Relaxed point defects in Be3Nb (P63/mmc)

Each is one defect in a periodic cell, named by the atoms that it adds and removes. Nearby atoms may have rearranged, and its site needn't be the most stable one. Unless it was free, the lattice is the bulk crystal's, which may come from another functional.

One Nb vacancy (Be54Nb17), relaxed in r2SCAN:
71
Lattice="7.7711 -4.4867 -3.6459 0 8.9733 -3.6459 7.7711 4.4867 3.6459" pbc="T T T"
Be 7.771 3.457 -6.413
Be 6.572 5.343 -6.425
Be 8.971 5.343 -6.425
Nb 7.771 1.702 -4.665
Be 7.771 6.052 -4.66
Be 6.669 3.997 -4.593
Be 8.874 3.997 -4.593
Nb 5.083 5.926 -4.525
Nb 10.459 5.926 -4.525
Be 5.322 -1.467 -2.779
Be 10.22 -1.467 -2.779
Be 4.289 0.515 -2.767
Be 11.254 0.515 -2.767
Be 6.522 0.611 -2.779
Be 9.02 0.611 -2.779
Nb 5.181 2.991 -2.752
Nb 10.361 2.991 -2.752
Be 2.543 3.182 -2.75
Be 12.999 3.182 -2.75
Be 1.437 5.098 -2.75
Be 14.105 5.098 -2.75
Nb 2.591 7.478 -2.752
Nb 12.951 7.478 -2.752
Be 7.771 3.282 -2.742
Be 3.632 5.088 -2.742
Be 11.91 5.088 -2.742
Be 6.642 5.193 -2.732
Be 8.9 5.193 -2.732
Be 5.228 7.643 -2.732
Be 10.314 7.643 -2.732
Be 4.137 9.576 -2.742
Be 6.357 9.598 -2.732
Be 9.186 9.598 -2.732
Be 11.405 9.576 -2.742
Nb 7.771 7.478 -2.606
Be 6.536 -0.782 -1.014
Be 9.006 -0.782 -1.014
Nb 2.77 1.392 -1.019
Nb 12.773 1.392 -1.019
Be 4.205 -0.71 -0.947
Be 11.337 -0.71 -0.947
Be 5.308 1.2 -0.947
Be 10.234 1.2 -0.947
Nb 7.771 1.608 -0.879
Be 1.235 3.704 -0.882
Be 14.307 3.704 -0.882
Be 3.583 3.789 -0.92
Be 11.959 3.789 -0.92
Be 6.647 3.86 -0.921
Be 8.895 3.86 -0.921
Be 2.483 5.695 -0.92
Be 7.771 5.679 -0.93
Be 13.06 5.695 -0.92
Nb 5.086 5.928 -0.891
Nb 10.456 5.928 -0.891
Be 4.076 8.313 -0.921
Be 11.466 8.313 -0.921
Be 6.213 8.377 -0.93
Be 9.329 8.377 -0.93
Be 5.2 10.26 -0.921
Be 10.342 10.26 -0.921
Nb 7.771 10.578 -0.891
Nb 7.771 7.478 0.728
Nb 5.181 2.991 0.894
Nb 10.361 2.991 0.894
Be 7.771 3.284 0.904
Be 6.665 5.179 0.896
Be 8.877 5.179 0.896
Be 6.671 3.976 2.726
Be 8.872 3.976 2.726
Be 7.771 6.052 2.764

One Be vacancy (Be53Nb18), relaxed in r2SCAN:
71
Lattice="7.7711 -4.4867 -3.6459 0 8.9733 -3.6459 7.7711 4.4867 3.6459" pbc="T T T"
Be 7.788 3.201 -6.376
Be 6.668 5.12 -6.384
Be 8.868 5.119 -6.377
Be 6.685 3.851 -4.559
Be 8.906 3.857 -4.557
Be 7.787 5.773 -4.565
Nb 5.195 5.987 -4.564
Nb 10.361 6.033 -4.613
Nb 7.766 1.476 -4.544
Be 8.915 5.129 -2.759
Be 11.808 5.129 -2.759
Nb 7.725 -1.489 -2.726
Be 5.151 -1.271 -2.738
Be 6.252 0.638 -2.731
Be 9.28 0.564 -2.733
Be 11.443 0.564 -2.733
Be 4.029 0.657 -2.713
Nb 10.361 2.94 -2.73
Nb 5.191 3 -2.742
Be 2.59 3.214 -2.724
Be 7.788 3.21 -2.737
Be 12.935 3.21 -2.737
Be 1.473 5.133 -2.749
Be 3.707 5.133 -2.749
Be 6.681 5.122 -2.736
Be 14.042 5.122 -2.736
Nb 2.59 7.461 -2.734
Nb 7.758 7.482 -2.735
Nb 12.965 7.482 -2.735
Be 5.164 7.688 -2.73
Be 10.361 7.708 -2.745
Be 4.084 9.606 -2.731
Be 6.284 9.607 -2.738
Be 9.249 9.618 -2.724
Be 11.474 9.618 -2.724
Be 4.052 -0.618 -0.908
Be 6.268 -0.633 -0.913
Be 9.234 -0.634 -0.885
Be 11.489 -0.634 -0.885
Be 10.361 1.238 -0.905
Be 5.171 1.302 -0.903
Nb 7.772 1.482 -0.92
Nb 12.951 1.482 -0.92
Be 1.456 3.848 -0.934
Be 3.724 3.848 -0.934
Be 6.673 3.837 -0.909
Be 14.05 3.837 -0.909
Be 8.895 3.856 -0.916
Be 11.828 3.856 -0.916
Be 2.59 5.726 -0.916
Be 7.783 5.761 -0.913
Be 12.94 5.761 -0.913
Nb 5.186 5.963 -0.898
Nb 10.361 6.003 -0.92
Be 4.046 8.344 -0.911
Be 6.267 8.338 -0.913
Be 9.252 8.338 -0.915
Be 11.47 8.338 -0.915
Be 10.361 10.25 -0.915
Be 5.165 10.26 -0.919
Nb 7.757 10.474 -0.918
Nb 2.59 1.547 -0.847
Nb 5.227 2.997 0.92
Nb 10.361 2.974 0.905
Be 7.801 3.216 0.907
Be 6.699 5.125 0.915
Be 8.922 5.143 0.933
Nb 7.761 7.487 0.903
Be 6.684 3.854 2.733
Be 8.899 3.868 2.738
Be 7.78 5.789 2.743
